Relaxed surfaces of RbKLiAlAs2 (Cmce)

Miller indices refer to the conventional cell with roughly a = 12.2 Å, b = 15.1 Å, c = 6.2 Å. A slab's termination, or an adsorbate's site, needn't be the most stable one. Unless it was free, the lattice is the bulk crystal's, which may come from another functional.

A (010) slab (8 Al, 16 As, 8 K, 8 Li and 8 Rb atoms), relaxed in r2SCAN+rVV10:
48
Lattice="6.1181 0 0 0 12.168 0 0 0 29.0301" pbc="T T F"
Rb 1.713 0 7.576
Rb 1.346 6.084 7.576
K 4.589 3.042 7.853
K 4.589 9.126 7.853
As 4.801 0 9.089
As 1.53 3.042 9.136
As 4.376 6.084 9.089
As 1.53 9.126 9.136
Li 3.052 1.439 10.528
Al 0.001 1.569 10.531
Al 3.058 4.515 10.531
Li 0.007 4.645 10.528
Li 0.007 7.523 10.528
Al 3.058 7.653 10.531
Al 0.001 10.599 10.531
Li 3.052 10.729 10.528
As 4.589 3.042 11.939
As 4.589 9.126 11.939
As 1.309 0 11.966
As 1.75 6.084 11.966
K 1.53 3.042 13.248
K 1.53 9.126 13.248
Rb 4.373 0 13.405
Rb 4.804 6.084 13.405
Rb 1.314 0 15.625
Rb 1.745 6.084 15.625
K 4.589 3.042 15.782
K 4.589 9.126 15.782
As 4.368 0 17.064
As 1.53 3.042 17.091
As 4.809 6.084 17.064
As 1.53 9.126 17.091
Li 6.111 1.439 18.502
Al 3.06 1.569 18.499
Al 6.117 4.515 18.499
Li 3.066 4.645 18.502
Li 3.066 7.523 18.502
Al 6.117 7.653 18.499
Al 3.06 10.599 18.499
Li 6.111 10.729 18.502
As 1.742 0 19.942
As 4.589 3.042 19.894
As 1.317 6.084 19.942
As 4.589 9.126 19.894
K 1.53 3.042 21.177
K 1.53 9.126 21.177
Rb 4.772 0 21.454
Rb 4.405 6.084 21.454

A (110) slab (8 Al, 16 As, 8 K, 8 Li and 8 Rb atoms), relaxed in r2SCAN+rVV10:
48
Lattice="6.1181 0 0 0 9.757 0 0 0 33.6" pbc="T T F"
Rb 1.359 1.697 7.403
As 4.559 6.749 7.904
Li 6.039 4.732 8.4
K 1.501 7.679 8.355
As 4.389 2.633 8.557
Al 3.399 4.838 8.57
K 4.564 9.442 10.032
As 1.693 4.788 10.298
Li 6.103 2.777 10.587
Al 3.043 2.695 10.685
As 1.508 0.708 10.951
Rb 4.827 5.967 11.36
Rb 1.742 7.533 12.571
As 4.561 2.931 12.727
Al 6.098 0.923 13.02
Li 3.048 0.84 13.125
As 4.789 8.623 13.494
K 1.512 3.939 13.561
As 1.304 1.085 15.153
K 4.579 5.751 15.179
Li 3.048 8.844 15.502
Al 6.11 8.77 15.602
As 1.523 6.754 15.945
Rb 4.366 2.183 16.047
Rb 1.307 3.781 17.553
As 4.582 8.966 17.655
Al 3.051 6.951 17.998
Li 6.107 6.876 18.098
K 1.52 0.213 18.421
As 4.363 4.878 18.447
K 4.571 2.024 20.039
As 1.73 7.097 20.106
Li 6.107 5.123 20.475
Al 3.039 5.04 20.58
As 1.502 3.032 20.873
Rb 4.801 8.188 21.029
Rb 1.768 9.753 22.24
As 4.567 5.255 22.649
Al 6.102 3.269 22.915
Li 3.044 3.186 23.013
As 4.752 1.175 23.302
K 1.505 6.278 23.568
Al 0.34 1.126 25.029
As 1.329 3.33 25.043
Li 2.98 1.232 25.2
K 4.56 8.041 25.245
As 1.5 8.971 25.696
Rb 4.418 4.266 26.197

A (010) slab (12 Al, 24 As, 12 K, 12 Li and 12 Rb atoms), relaxed in r2SCAN+rVV10 with the first 24 atoms held:
72
Lattice="6.1181 0 0 0 12.168 0 0 0 36.6579" pbc="T T F"
Rb 1.321 0 15.578
Rb 1.738 6.084 15.578
K 4.589 3.042 15.669
K 4.589 9.126 15.669
As 4.383 0 16.943
As 1.53 3.042 16.945
As 4.794 6.084 16.943
As 1.53 9.126 16.945
Li 0 1.445 18.329
Al 3.059 1.577 18.329
Al 0 4.507 18.329
Li 3.059 4.639 18.329
Li 3.059 7.529 18.329
Al 0 7.661 18.329
Al 3.059 10.59 18.329
Li 0 10.723 18.329
As 1.735 0 19.715
As 4.589 3.042 19.712
As 1.324 6.084 19.715
As 4.589 9.126 19.712
K 1.53 3.042 20.988
K 1.53 9.126 20.988
Rb 4.797 0 21.08
Rb 4.38 6.084 21.08
Rb 1.713 0 7.501
Rb 1.346 6.084 7.501
K 4.589 3.042 7.775
K 4.589 9.126 7.775
As 4.802 0 9.012
As 4.375 6.084 9.012
As 1.53 3.042 9.059
As 1.53 9.126 9.059
Li 3.052 1.439 10.452
Al 0.002 1.568 10.454
Al 3.057 4.516 10.454
Li 0.007 4.645 10.452
Li 0.007 7.523 10.452
Al 3.057 7.652 10.454
Al 0.002 10.6 10.454
Li 3.052 10.729 10.452
As 1.309 0 11.891
As 4.589 3.042 11.861
As 1.75 6.084 11.891
As 4.589 9.126 11.861
K 1.53 3.042 13.17
K 1.53 9.126 13.17
Rb 4.376 0 13.317
Rb 4.801 6.084 13.317
Rb 1.742 0 23.341
Rb 1.317 6.084 23.341
K 4.589 3.042 23.488
K 4.589 9.126 23.488
As 4.809 0 24.767
As 1.53 3.042 24.797
As 4.368 6.084 24.767
As 1.53 9.126 24.797
Li 3.066 1.439 26.206
Al 6.117 1.568 26.204
Al 3.061 4.516 26.204
Li 6.111 4.645 26.206
Li 6.111 7.523 26.206
Al 3.061 7.652 26.204
Al 6.117 10.6 26.204
Li 3.066 10.729 26.206
As 1.316 0 27.646
As 4.589 3.042 27.599
As 1.743 6.084 27.646
As 4.589 9.126 27.599
K 1.53 3.042 28.882
K 1.53 9.126 28.882
Rb 4.405 0 29.157
Rb 4.772 6.084 29.157
